Relaxed crystal structures

KNi12B6 (R-3m), relaxed in r2SCAN:
{"group": "R-3m", "cell": {"a": 9.538, "c": 7.332}, "sites": [["K", "3a", 0, 0, 0], ["Ni", "18g", 0.3679, 0, 0.5], ["Ni", "18h", 0.0915, 0.9085, 0.3706], ["B", "18h", 0.141, 0.859, 0.6252]]}

RaNi12B6 (R-3m), relaxed in r2SCAN:
{"group": "R-3m", "cell": {"a": 9.687, "c": 7.404}, "sites": [["Ra", "3a", 0, 0, 0], ["Ni", "18g", 0.3669, 0, 0.5], ["Ni", "18h", 0.0941, 0.9059, 0.3758], ["B", "18h", 0.1369, 0.8631, 0.6333]]}

BaNi12Be6 (R-3m), relaxed in r2SCAN:
{"group": "R-3m", "cell": {"a": 9.872, "c": 7.565}, "sites": [["Ba", "3a", 0, 0, 0], ["Ni", "18g", 0.3666, 0, 0.5], ["Ni", "18h", 0.0912, 0.9088, 0.3651], ["Be", "18h", 0.1455, 0.8545, 0.6167]]}

Ba12Ni7 (R-3m), relaxed in r2SCAN:
{"group": "R-3m", "cell": {"a": 16.139, "c": 10.936}, "sites": [["Ni", "3a", 0, 0, 0], ["Ba", "18g", 0.2517, 0, 0.5], ["Ba", "18h", 0.9159, 0.0841, 0.1715], ["Ni", "18h", 0.0487, 0.9513, 0.4108]]}

RaNi12B6 (Cmc21), relaxed in r2SCAN:
{"group": "Cmc2_1", "cell": {"a": 9.643, "b": 7.445, "c": 11.169}, "sites": [["Ra", "4a", 0, 0.8344, 0], ["Ni", "8b", 0.186, 0.468, 0.0609], ["Ni", "8b", 0.1824, 0.1931, 0.9319], ["Ni", "4a", 0, 0.2331, 0.0956], ["Ni", "4a", 0, 0.4228, 0.9071], ["Ni", "8b", 0.1351, 1.0101, 0.2539], ["Ni", "8b", 0.1375, 0.3403, 0.2641], ["Ni", "8b", 0.1367, 0.6661, 0.2334], ["B", "8b", 0.2023, 0.1855, 0.1167], ["B", "8b", 0.2084, 0.4731, 0.8817], ["B", "4a", 0, 0.482, 0.1662], ["B", "4a", 0, 0.17, 0.8203]]}

RaNi12B6 (Cmcm), relaxed in r2SCAN:
{"group": "Cmcm", "cell": {"a": 9.591, "b": 7.576, "c": 11.326}, "sites": [["Ra", "4a", 0, 0, 0], ["Ni", "16h", 0.183, 0.6441, 0.0614], ["Ni", "8f", 0, 0.4077, 0.0933], ["Ni", "8g", 0.1293, 0.1867, 0.25], ["Ni", "8g", 0.1515, 0.5038, 0.25], ["Ni", "8g", 0.1346, 0.8282, 0.25], ["B", "16h", 0.2033, 0.3454, 0.1157], ["B", "8f", 0, 0.6562, 0.1653]]}
